Relaxed crystal structures

Zr9Mo4O3 (P63/mmc), relaxed in r2SCAN:
{"group": "P6_3/mmc", "cell": {"a": 8.654, "c": 8.493}, "sites": [["Zr", "6h", 0.4539, 0.9078, 0.25], ["Zr", "12k", 0.2052, 0.4104, 0.562], ["Mo", "2a", 0, 0, 0], ["Mo", "6h", 0.1077, 0.2154, 0.25], ["O", "6g", 0.5, 0, 0]]}

ZrTiMo (Imma), relaxed in r2SCAN:
{"group": "Imma", "cell": {"a": 5.158, "b": 5.723, "c": 7.51}, "sites": [["Zr", "4e", 0, 0.25, 0.6231], ["Ti", "4a", 0, 0, 0], ["Mo", "4c", 0.25, 0.25, 0.25]]}

Zr9Mo4Ni (P63/mmc), relaxed in r2SCAN:
{"group": "P6_3/mmc", "cell": {"a": 8.805, "c": 8.419}, "sites": [["Zr", "6h", 0.5424, 0.0848, 0.25], ["Zr", "12k", 0.1996, 0.3992, 0.0573], ["Mo", "2a", 0, 0, 0], ["Mo", "6h", 0.8901, 0.7802, 0.25], ["Ni", "2c", "1/3", "2/3", 0.25]]}

Zr2MoIn (P4/mmm), relaxed in r2SCAN:
{"group": "P4/mmm", "cell": {"a": 3.483, "c": 6.745}, "sites": [["Zr", "2g", 0, 0, 0.2253], ["Mo", "1c", 0.5, 0.5, 0], ["In", "1d", 0.5, 0.5, 0.5]]}

Zr2MoIn (Fm-3m), relaxed in r2SCAN:
{"group": "Fm-3m", "cell": {"a": 6.877}, "sites": [["Zr", "8c", 0.25, 0.25, 0.25], ["Mo", "4a", 0, 0, 0], ["In", "4b", 0.5, 0.5, 0.5]]}

Zr2MoCd (Fm-3m), relaxed in r2SCAN:
{"group": "Fm-3m", "cell": {"a": 6.838}, "sites": [["Zr", "8c", 0.25, 0.25, 0.25], ["Mo", "4a", 0, 0, 0], ["Cd", "4b", 0.5, 0.5, 0.5]]}

Zr3Cu3O (Fd-3m), relaxed in r2SCAN:
{"group": "Fd-3m", "origin": 2, "cell": {"a": 11.831}, "sites": [["Zr", "48f", 0.4297, 0.125, 0.125], ["Cu", "16c", 0, 0, 0], ["Cu", "32e", 0.2055, 0.2055, 0.2055], ["O", "16d", 0.5, 0.5, 0.5]]}
